Relaxed structures from a DFT study of an O vacancy near the interface of amorphous Al2O3 on ZnO(11-20)

They can include metastable forms and reference structures, such as a clean host or a free molecule. Learned potentials proposed many of the starting structures, and made any amorphous part.

A reaction's end (Al50HO138Zn64, charge +1), relaxed in r2SCAN:
253
Lattice="11.2082 0 0 0 10.4233 0 0 0 24.4161" pbc="T T T"
Zn 7.516 2.714 0.257
O 3.932 7.173 0.523
O 9.681 1.746 0.597
Zn 3.821 5.173 0.622
O 7.559 10.065 0.594
Zn 9.552 10.214 0.601
O 7.542 4.627 0.699
Zn 1.86 2.63 0.804
O 1.861 4.629 0.764
Zn 1.98 7.922 0.78
Zn 7.628 7.949 0.827
O 1.991 9.823 0.814
Zn 3.736 0.083 0.939
O 3.777 2.091 0.853
O 9.462 7.291 0.852
Zn 9.3 5.259 0.95
O 6.723 2.098 2.192
Zn 6.729 0.142 2.303
Zn 10.343 2.533 2.263
O 4.726 4.662 2.291
Zn 6.633 5.221 2.254
Zn 4.82 7.819 2.259
O 4.876 9.808 2.339
O 1.036 1.977 2.401
Zn 4.881 2.696 2.397
O 10.405 4.53 2.379
O 1.12 7.191 2.446
O 6.677 7.217 2.365
Zn 10.475 7.826 2.44
O 10.381 9.781 2.355
Zn 1.03 10.411 2.36
Zn 1.033 5.239 2.475
O 9.475 1.974 3.941
Zn 7.616 2.636 3.852
O 7.585 4.609 3.92
O 3.91 7.218 3.917
O 7.614 9.802 3.9
O 3.908 1.977 3.952
Zn 2.03 2.581 3.987
O 2.025 4.562 4.013
Zn 3.873 5.241 3.956
Zn 9.459 5.179 4
O 9.486 7.161 4.016
Zn 2.046 7.848 4.033
Zn 7.62 7.818 3.971
O 2.031 9.817 3.992
Zn 3.906 10.416 3.956
Zn 9.48 10.419 3.969
O 6.718 1.971 5.513
Zn 10.436 2.574 5.545
Zn 6.693 5.203 5.547
Zn 6.713 10.414 5.535
O 1.099 1.961 5.614
Zn 4.851 2.599 5.56
O 4.822 4.579 5.56
O 10.436 4.553 5.596
Zn 1.091 5.187 5.624
O 1.106 7.167 5.641
O 6.705 7.18 5.607
Zn 4.841 7.805 5.554
Zn 10.442 7.791 5.605
O 4.848 9.78 5.561
O 10.433 9.77 5.586
Zn 1.09 10.407 5.601
Zn 7.668 2.563 7.124
O 7.649 4.542 7.149
O 7.661 9.758 7.144
O 9.536 1.932 7.196
O 3.922 1.95 7.178
Zn 2.054 2.572 7.216
O 2.042 4.552 7.234
Zn 3.906 5.183 7.185
Zn 9.516 5.156 7.22
O 9.521 7.138 7.239
O 3.922 7.162 7.196
Zn 2.051 7.785 7.244
Zn 7.656 7.785 7.208
O 2.04 9.761 7.211
Zn 3.907 10.395 7.162
Zn 9.526 10.376 7.222
O 6.76 1.921 8.77
Zn 10.489 2.539 8.793
Zn 4.899 2.566 8.761
O 4.855 4.545 8.803
O 10.465 4.52 8.841
Zn 6.723 5.165 8.75
Zn 10.475 7.748 8.814
Zn 4.894 7.775 8.787
O 4.87 9.746 8.758
Zn 1.113 10.383 8.823
Zn 6.738 10.364 8.764
O 1.155 1.94 8.87
Zn 1.125 5.144 8.858
O 1.138 7.132 8.902
O 6.762 7.141 8.872
O 10.463 9.722 8.856
O 7.667 4.501 10.332
O 7.707 9.697 10.336
Zn 3.921 10.383 10.344
O 4.001 1.941 10.391
O 9.595 1.876 10.442
Zn 7.724 2.521 10.352
Zn 3.934 5.139 10.42
O 4.019 7.119 10.441
Zn 2.177 7.76 10.433
O 2.064 9.717 10.403
Zn 2.134 2.551 10.469
O 2.057 4.544 10.487
Zn 9.542 5.051 10.484
O 9.575 7.061 10.501
Zn 7.7 7.739 10.48
Zn 9.561 10.319 10.508
Zn 10.687 7.79 11.845
O 4.936 9.73 11.903
O 6.802 1.848 12.027
Zn 10.654 2.37 12.012
Zn 6.803 5.072 12.006
Zn 6.814 10.246 12.026
O 1.331 1.825 12.147
Zn 4.893 2.499 12.059
O 10.509 4.373 12.096
O 4.902 4.519 12.084
Zn 4.938 7.739 12.082
Zn 1.26 10.293 12.138
Zn 1.161 5.081 12.188
O 1.264 7.148 12.24
O 10.558 9.676 12.17
O 6.813 7.048 12.268
O 8.03 4.129 13.14
O 8.089 9.26 13.103
H 9.081 6.355 13.245
O 2.681 9.426 13.217
O 9.307 1.513 13.417
O 3.748 1.617 13.38
Al 7.76 2.435 13.427
O 2.443 4.202 13.407
O 3.781 6.795 13.413
Al 4.18 10.33 13.489
Al 4.007 5.032 13.586
Al 7.913 7.592 13.621
Al 2.321 7.776 13.591
Al 9.678 4.717 13.701
Al 2.195 2.412 13.785
Al 9.578 9.943 13.857
O 0.097 5.54 14.336
O 0.544 2.864 14.352
O 5.561 9.96 14.434
O 11.074 0.202 14.619
O 9.8 8.163 14.635
O 6.793 1.989 14.819
Al 10.39 1.905 14.864
O 4.904 4.228 14.855
O 9.487 3.638 15.121
O 1.321 8.126 15.066
Al 11.127 7.069 15.15
Al 1.254 4.345 15.299
O 7.476 7.285 15.32
Al 6.788 0.257 15.385
O 8.553 10.315 15.492
O 2.414 0.382 15.716
O 2.697 5.555 15.713
Al 0.992 9.857 15.733
O 2.499 2.987 15.751
Al 6.152 3.208 15.955
Al 3.762 4.154 16.255
O 6.862 4.84 16.255
O 4.941 7.714 16.322
Al 8.915 7.769 16.27
Al 6.246 6.494 16.437
O 10.139 1.765 16.623
O 10.29 6.697 16.639
Al 9.96 3.521 16.83
Al 3.161 1.502 16.868
O 4.638 2.681 16.917
O 0.326 4.378 16.861
Al 3.415 6.749 16.99
O 6.327 0.078 17.065
Al 9.423 0.138 17.099
O 11.07 9.68 17.196
O 7.275 2.735 17.356
O 4.547 5.38 17.451
Al 5.013 9.122 17.629
O 1.707 6.835 17.738
O 8.669 8.79 17.659
O 3.918 0.061 17.851
Al 7.42 4.565 17.919
Al 0.161 5.918 17.998
O 7.188 6.583 17.986
Al 7.013 1.256 18.242
O 9.186 4.434 18.158
O 2.142 1.614 18.433
O 3.873 7.883 18.423
O 8.662 0.721 18.628
O 2.774 4.17 18.863
Al 7.566 8.083 18.877
Al 11.102 9.023 18.876
Al 4.498 4.511 19.041
Al 1.317 3.061 19.119
O 10.659 7.306 19.136
O 6.128 9.109 19.142
Al 2.824 0.156 19.208
O 6.251 4.174 19.231
Al 2.354 7.665 19.166
O 1.626 9.258 19.307
O 10.853 2.393 19.358
O 0.378 4.753 19.404
Al 9.957 3.955 19.762
O 6.271 1.48 19.922
Al 9.675 1.263 20.092
O 10.381 9.952 20.198
O 8.63 2.778 20.308
Al 6.957 3.139 20.529
O 2.164 6.65 20.502
O 8.134 7.728 20.497
Al 5.717 10.26 20.455
Al 2.321 4.819 20.689
Al 9.78 6.964 20.668
O 3.91 10.312 20.661
O 4.183 4.747 20.786
O 1.765 3.051 20.881
O 9.468 5.231 20.923
O 6.865 4.39 21.809
O 11.025 7.641 21.778
O 6.639 9.656 21.839
O 1.376 0.173 22.033
O 10.137 1.184 21.974
Al 10.874 9.934 21.968
Al 5.275 5.091 22.115
O 5.447 6.851 22.149
Al 7.092 7.79 22.123
Al 1.642 1.98 22.218
Al 1.593 7.101 22.164
Al 3.131 10.12 22.349
O 1.824 5.278 22.381
Al 8.638 4.944 22.525
O 2.923 8.281 22.543
O 3.295 1.585 22.729
O 8.478 6.801 22.783
O 8.768 3.295 23.114
Al 10.111 2.273 23.379
Al 4.57 7.93 23.416
O 0.667 2.787 23.506
O 4.615 4.179 23.508
O 10.162 9.23 23.453
O 6.119 1.581 23.632
O 10.288 5.32 23.607
Al 10.219 7.369 23.567
O 4.511 9.817 23.578
Al 6.357 10.171 23.61
Al 4.549 2.403 23.678
Al 0.832 5.074 23.784
O 6.384 8.254 23.815
O 0.864 6.989 23.929

A reaction's end (Al50HO138Zn64, charge +1), relaxed in r2SCAN:
253
Lattice="11.2082 0 0 0 10.4233 0 0 0 24.4161" pbc="T T T"
Zn 7.523 2.713 0.258
O 3.937 7.17 0.52
O 9.696 1.744 0.597
Zn 3.825 5.172 0.625
O 7.57 10.063 0.596
Zn 9.564 10.212 0.597
O 7.551 4.626 0.69
Zn 1.874 2.627 0.807
O 1.871 4.619 0.761
O 9.476 7.28 0.846
Zn 1.987 7.919 0.77
Zn 7.647 7.94 0.811
O 1.997 9.822 0.807
Zn 3.741 0.082 0.946
O 3.79 2.089 0.861
Zn 9.31 5.251 0.948
O 6.731 2.099 2.185
Zn 6.641 5.219 2.246
Zn 6.736 0.144 2.301
Zn 10.355 2.533 2.263
O 4.734 4.662 2.291
O 6.681 7.214 2.337
Zn 4.827 7.819 2.251
O 4.884 9.809 2.344
O 1.046 1.973 2.399
Zn 4.89 2.698 2.406
O 10.416 4.529 2.377
O 1.131 7.19 2.436
Zn 10.491 7.827 2.427
O 10.388 9.781 2.352
Zn 1.037 10.41 2.356
Zn 1.043 5.239 2.47
Zn 7.626 2.638 3.844
O 9.484 1.979 3.939
O 7.596 4.607 3.907
O 3.914 7.22 3.904
Zn 7.639 7.827 3.919
O 7.622 9.81 3.899
Zn 9.49 0.003 3.966
O 3.914 1.98 3.955
Zn 2.036 2.584 3.987
O 2.031 4.564 4.008
Zn 3.879 5.244 3.958
Zn 9.469 5.182 3.998
O 9.497 7.163 3.997
Zn 2.054 7.853 4.02
O 2.036 9.821 3.99
Zn 3.911 10.42 3.96
Zn 6.715 0.007 5.528
O 6.722 1.983 5.506
Zn 10.441 2.584 5.547
Zn 6.696 5.194 5.531
O 6.697 7.172 5.523
Zn 4.842 7.815 5.537
O 1.102 1.966 5.611
Zn 4.851 2.604 5.567
O 4.825 4.583 5.563
O 10.441 4.563 5.597
Zn 1.1 5.189 5.624
O 1.119 7.171 5.626
Zn 10.461 7.8 5.579
O 4.852 9.79 5.569
O 10.434 9.778 5.585
Zn 1.092 10.414 5.599
Zn 7.674 2.587 7.114
O 7.656 4.565 7.143
Zn 7.661 7.793 7.065
O 9.532 1.938 7.188
O 3.928 1.958 7.183
Zn 2.055 2.572 7.218
O 2.054 4.548 7.225
Zn 3.912 5.193 7.192
Zn 9.53 5.175 7.228
O 3.952 7.17 7.182
O 9.527 7.163 7.21
Zn 2.092 7.793 7.215
O 2.04 9.768 7.207
O 7.65 9.766 7.152
Zn 3.906 10.404 7.174
Zn 9.523 10.386 7.225
Zn 6.696 0.005 8.744
O 6.727 7.151 8.742
Zn 10.615 7.763 8.742
O 6.749 1.967 8.757
Zn 10.487 2.53 8.795
Zn 4.874 2.59 8.781
O 10.466 4.507 8.838
O 4.848 4.57 8.825
Zn 6.721 5.162 8.751
Zn 4.851 7.795 8.816
O 4.851 9.766 8.787
Zn 1.112 10.388 8.827
O 1.157 1.941 8.868
Zn 1.133 5.119 8.861
O 1.22 7.103 8.855
O 10.45 9.731 8.855
Zn 8.04 7.948 9.843
Zn 7.735 2.526 10.344
O 9.633 7.058 10.32
O 7.701 9.754 10.325
O 3.988 1.942 10.4
O 9.593 1.859 10.433
O 7.652 4.524 10.352
Zn 3.917 5.162 10.445
O 2.022 9.714 10.417
Zn 3.872 10.382 10.38
Zn 2.111 2.526 10.498
O 2.056 4.523 10.495
Zn 9.543 5.072 10.486
O 3.978 7.144 10.465
Zn 2.069 7.748 10.498
Zn 9.618 10.298 10.579
H 7.107 7.409 11.732
O 6.802 1.874 12.012
Zn 10.642 2.365 12.014
Zn 6.773 5.014 12.032
O 4.895 9.759 11.952
Zn 6.78 10.244 12.041
Zn 4.878 2.487 12.072
O 10.513 4.356 12.098
O 4.87 4.526 12.123
O 1.299 1.775 12.159
Zn 1.149 5.113 12.171
O 1.144 7.142 12.222
Zn 10.249 7.474 12.184
Zn 4.752 7.806 12.157
O 10.457 9.56 12.225
Zn 1.131 10.211 12.154
O 6.675 7.021 12.507
O 8.04 4.175 13.182
O 7.968 9.312 13.235
O 2.619 9.392 13.213
O 9.302 1.546 13.401
O 3.713 1.633 13.38
Al 7.759 2.46 13.421
O 2.4 4.209 13.439
O 3.667 6.785 13.433
Al 3.964 5.039 13.627
Al 2.182 7.75 13.582
Al 4.086 10.339 13.557
Al 9.716 4.734 13.71
Al 2.153 2.398 13.781
Al 8.11 7.614 13.766
Al 9.529 9.961 13.903
O 0.523 2.869 14.367
O 0.082 5.562 14.397
O 5.455 9.989 14.512
O 11.061 0.206 14.61
O 6.737 1.991 14.764
O 9.651 8.2 14.822
Al 10.366 1.899 14.873
O 4.91 4.266 14.893
O 9.492 3.645 15.144
O 1.219 8.118 15.073
Al 10.992 7.095 15.211
Al 1.276 4.36 15.282
O 7.45 7.116 15.32
Al 6.782 0.248 15.355
O 8.565 0.061 15.507
O 2.434 0.372 15.656
O 2.504 2.98 15.747
O 2.718 5.55 15.741
Al 0.99 9.86 15.715
Al 6.099 3.165 15.927
Al 3.748 4.152 16.293
O 4.921 7.679 16.319
O 6.857 4.75 16.398
Al 6.205 6.415 16.479
Al 8.71 7.511 16.576
O 10.222 1.781 16.653
O 10.244 6.603 16.72
Al 3.151 1.488 16.841
Al 10.07 3.529 16.816
O 4.62 2.678 16.932
O 0.407 4.381 16.887
Al 3.43 6.756 17
O 6.348 10.371 17.04
Al 9.475 0.146 17.095
O 11.154 9.728 17.209
O 7.215 2.518 17.306
O 4.593 5.399 17.474
Al 5.026 9.103 17.602
O 8.828 8.868 17.715
O 3.92 0.047 17.828
O 1.74 6.854 17.752
O 7.342 6.886 17.819
Al 7.47 4.159 17.912
Al 0.216 5.919 18.021
O 9.197 4.312 18.156
Al 6.994 1.086 18.273
O 2.151 1.607 18.416
O 3.916 7.883 18.458
O 8.682 0.719 18.65
O 2.805 4.166 18.844
Al 7.633 8.261 18.912
Al 11.104 9.025 18.861
Al 4.534 4.488 19.038
Al 1.343 3.051 19.117
Al 2.831 0.149 19.193
O 6.293 4.118 19.23
O 10.7 7.299 19.154
Al 2.386 7.677 19.187
O 6.151 9.199 19.172
O 1.638 9.256 19.328
O 10.889 2.375 19.418
O 0.397 4.739 19.413
Al 9.982 3.932 19.782
O 6.275 1.466 19.953
Al 9.69 1.247 20.109
O 10.395 9.936 20.212
O 8.64 2.767 20.321
O 2.19 6.64 20.506
O 8.154 7.757 20.507
Al 5.692 10.278 20.512
Al 6.969 3.102 20.575
Al 2.355 4.814 20.688
Al 9.793 6.961 20.665
O 3.896 10.321 20.673
O 4.219 4.737 20.776
O 1.82 3.046 20.873
O 9.471 5.227 20.914
O 6.873 4.384 21.818
O 11.036 7.62 21.788
O 6.645 9.658 21.861
O 10.129 1.168 21.99
Al 10.882 9.928 21.977
O 1.375 0.182 22.053
Al 5.287 5.09 22.122
O 5.454 6.851 22.148
Al 7.101 7.791 22.131
Al 1.656 1.987 22.217
Al 1.604 7.086 22.166
O 1.846 5.263 22.378
Al 3.122 10.12 22.363
Al 8.648 4.941 22.525
O 2.925 8.278 22.546
O 3.299 1.585 22.745
O 8.48 6.793 22.784
O 8.771 3.289 23.11
Al 10.116 2.271 23.38
Al 4.575 7.928 23.416
O 0.67 2.808 23.492
O 4.621 4.178 23.51
O 10.176 9.216 23.459
O 6.126 1.58 23.629
O 10.296 5.31 23.599
Al 10.236 7.354 23.565
O 4.514 9.815 23.582
Al 6.362 10.167 23.625
Al 4.557 2.402 23.687
Al 0.841 5.044 23.773
O 6.386 8.249 23.821
O 0.878 6.967 23.93

A reaction's end (Al50HO138Zn64, charge +1), relaxed in r2SCAN:
253
Lattice="11.2082 0 0 0 10.4233 0 0 0 24.4161" pbc="T T T"
Zn 7.529 2.712 0.26
O 3.944 7.172 0.524
O 9.689 1.741 0.591
Zn 3.829 5.173 0.621
O 7.567 10.062 0.606
Zn 9.561 10.209 0.595
O 7.546 4.624 0.698
Zn 1.873 2.628 0.804
O 1.874 4.623 0.758
O 9.472 7.284 0.842
Zn 1.99 7.92 0.775
Zn 7.64 7.945 0.832
O 1.998 9.822 0.812
Zn 3.742 0.083 0.943
O 3.79 2.091 0.857
Zn 9.306 5.255 0.929
O 6.727 2.1 2.19
Zn 6.636 5.225 2.25
Zn 6.73 0.145 2.31
Zn 10.349 2.53 2.256
O 4.731 4.664 2.292
Zn 4.826 7.822 2.263
O 4.879 9.811 2.346
O 1.041 1.976 2.397
Zn 4.886 2.698 2.405
O 10.415 4.528 2.352
O 1.128 7.192 2.441
O 6.682 7.22 2.367
Zn 10.484 7.827 2.428
O 10.384 9.781 2.351
Zn 1.034 10.411 2.357
Zn 1.042 5.24 2.464
O 9.47 1.976 3.927
Zn 7.612 2.64 3.853
O 7.58 4.614 3.921
Zn 9.452 5.19 3.948
O 3.915 7.224 3.92
O 7.609 9.81 3.911
Zn 9.476 -0.001 3.959
O 3.908 1.982 3.954
Zn 2.03 2.584 3.988
O 2.031 4.564 4.003
Zn 3.876 5.247 3.955
O 9.484 7.168 3.998
Zn 7.618 7.827 3.976
Zn 2.05 7.855 4.028
O 2.029 9.823 3.993
Zn 3.905 10.421 3.963
Zn 6.704 0 5.546
O 6.709 1.983 5.512
Zn 10.434 2.568 5.53
O 10.445 4.548 5.527
Zn 6.678 5.219 5.537
O 1.095 1.965 5.612
Zn 4.839 2.604 5.57
O 4.812 4.587 5.569
Zn 1.093 5.202 5.606
O 1.1 7.18 5.63
O 6.704 7.192 5.61
Zn 4.839 7.816 5.563
Zn 10.437 7.811 5.585
O 4.839 9.79 5.572
O 10.42 9.787 5.585
Zn 1.083 10.412 5.602
Zn 7.646 2.585 7.125
Zn 9.509 5.173 7.088
O 3.904 1.956 7.179
O 9.517 1.967 7.183
Zn 2.036 2.58 7.225
O 2.008 4.558 7.226
O 7.633 4.573 7.159
Zn 3.864 5.194 7.177
O 9.514 7.147 7.214
O 3.915 7.169 7.195
Zn 2.048 7.795 7.241
Zn 7.643 7.797 7.227
O 2.026 9.771 7.214
O 7.639 9.77 7.163
Zn 3.894 10.399 7.177
Zn 9.496 10.411 7.212
Zn 6.593 5.176 8.709
O 6.733 1.946 8.761
Zn 10.463 2.514 8.81
Zn 4.857 2.555 8.784
O 4.772 4.538 8.813
O 10.438 4.514 8.767
Zn 4.834 7.79 8.823
Zn 10.521 7.857 8.756
O 4.838 9.761 8.785
O 10.446 9.806 8.839
Zn 1.113 10.412 8.832
Zn 6.705 10.386 8.78
O 1.142 1.969 8.886
Zn 1.109 5.15 8.865
O 1.131 7.129 8.875
O 6.715 7.146 8.873
Zn 9.18 5.429 9.844
Zn 7.725 2.5 10.342
O 7.595 4.5 10.303
O 9.508 7.213 10.329
O 3.977 1.936 10.414
O 2.017 9.713 10.413
O 7.652 9.762 10.379
Zn 3.873 10.37 10.39
O 9.586 1.848 10.453
Zn 2.105 2.521 10.522
O 2.022 4.523 10.497
Zn 3.903 5.156 10.457
O 3.95 7.132 10.464
Zn 2.063 7.75 10.489
Zn 7.608 7.816 10.507
Zn 9.555 10.224 10.563
H 10.008 4.342 11.507
O 4.894 9.74 11.948
O 6.802 1.905 12.021
Zn 6.81 5.122 12.025
Zn 10.66 2.113 12.054
Zn 4.879 2.503 12.078
O 4.899 4.532 12.112
Zn 4.889 7.747 12.117
Zn 6.761 10.286 12.078
O 1.333 1.731 12.19
O 10.609 4.186 12.246
Zn 1.232 5.138 12.198
O 1.16 7.134 12.239
Zn 10.251 7.434 12.198
O 10.452 9.547 12.227
Zn 1.137 10.161 12.16
O 6.79 7.087 12.255
O 8.083 4.194 13.146
O 2.626 9.394 13.225
O 7.961 9.342 13.259
O 9.301 1.549 13.425
O 3.74 1.628 13.393
Al 7.769 2.483 13.417
O 2.425 4.185 13.445
O 3.709 6.778 13.411
Al 4.106 10.327 13.537
Al 3.991 5.032 13.617
Al 7.975 7.599 13.609
Al 2.231 7.745 13.584
Al 2.173 2.363 13.831
Al 9.699 4.75 13.81
Al 9.534 9.908 13.938
O 0.535 2.852 14.402
O 0.093 5.547 14.408
O 5.474 9.992 14.501
O 11.067 0.194 14.609
O 6.759 1.999 14.764
O 9.676 8.198 14.83
Al 10.37 1.881 14.895
O 4.927 4.264 14.892
O 1.256 8.109 15.075
O 9.481 3.634 15.188
O 7.445 7.11 15.233
Al 11.021 7.098 15.211
Al 6.803 0.249 15.344
Al 1.289 4.346 15.302
O 8.584 0.065 15.52
O 2.427 0.405 15.639
O 2.725 5.547 15.736
Al 1.007 9.855 15.709
O 2.524 2.983 15.759
Al 6.115 3.162 15.93
Al 3.768 4.156 16.293
O 4.924 7.678 16.299
O 6.87 4.754 16.382
Al 6.223 6.425 16.426
Al 8.729 7.542 16.485
O 10.243 1.766 16.672
O 10.25 6.598 16.707
Al 3.166 1.489 16.843
O 4.638 2.676 16.932
Al 10.086 3.508 16.851
O 0.418 4.37 16.903
Al 3.44 6.753 16.993
O 6.355 10.38 17.029
Al 9.492 0.134 17.105
O 11.179 9.722 17.21
O 7.236 2.53 17.31
O 4.598 5.395 17.469
Al 5.04 9.1 17.59
O 8.842 8.865 17.681
O 3.922 0.035 17.811
O 1.748 6.851 17.752
O 7.353 6.904 17.754
Al 7.48 4.181 17.904
Al 0.216 5.923 18.021
O 9.206 4.32 18.167
Al 7.008 1.091 18.264
O 2.168 1.606 18.42
O 3.933 7.878 18.448
O 8.69 0.71 18.654
O 2.814 4.165 18.846
Al 7.651 8.254 18.875
Al 11.129 9.022 18.861
Al 4.542 4.493 19.037
Al 1.355 3.052 19.115
Al 2.847 0.145 19.189
O 6.305 4.129 19.225
O 10.708 7.301 19.151
Al 2.404 7.672 19.183
O 6.169 9.197 19.156
O 1.658 9.251 19.331
O 10.896 2.38 19.405
O 0.409 4.745 19.42
Al 9.994 3.936 19.788
O 6.287 1.467 19.944
Al 9.701 1.247 20.106
O 10.413 9.938 20.205
O 8.654 2.767 20.326
O 2.204 6.642 20.506
O 8.155 7.751 20.481
Al 5.712 10.273 20.5
Al 6.98 3.105 20.565
Al 2.357 4.814 20.685
Al 9.797 6.967 20.661
O 3.914 10.317 20.666
O 4.226 4.735 20.776
O 1.822 3.045 20.874
O 9.481 5.232 20.912
O 6.882 4.384 21.813
O 11.044 7.63 21.782
O 6.655 9.655 21.858
O 1.387 0.178 22.049
O 10.14 1.167 21.985
Al 10.893 9.924 21.972
Al 5.295 5.089 22.119
O 5.461 6.851 22.146
Al 7.107 7.792 22.121
Al 1.664 1.983 22.216
Al 1.612 7.091 22.162
O 1.848 5.267 22.376
Al 3.136 10.118 22.356
Al 8.656 4.945 22.514
O 2.936 8.278 22.545
O 3.311 1.583 22.738
O 8.491 6.799 22.767
O 8.783 3.298 23.113
Al 10.122 2.268 23.376
Al 4.584 7.927 23.419
O 0.677 2.798 23.493
O 4.629 4.178 23.509
O 10.179 9.22 23.456
O 6.134 1.578 23.63
O 10.302 5.32 23.591
Al 10.238 7.361 23.561
O 4.523 9.814 23.583
Al 6.368 10.165 23.625
Al 4.564 2.402 23.684
Al 0.846 5.057 23.773
O 6.397 8.246 23.82
O 0.883 6.975 23.928
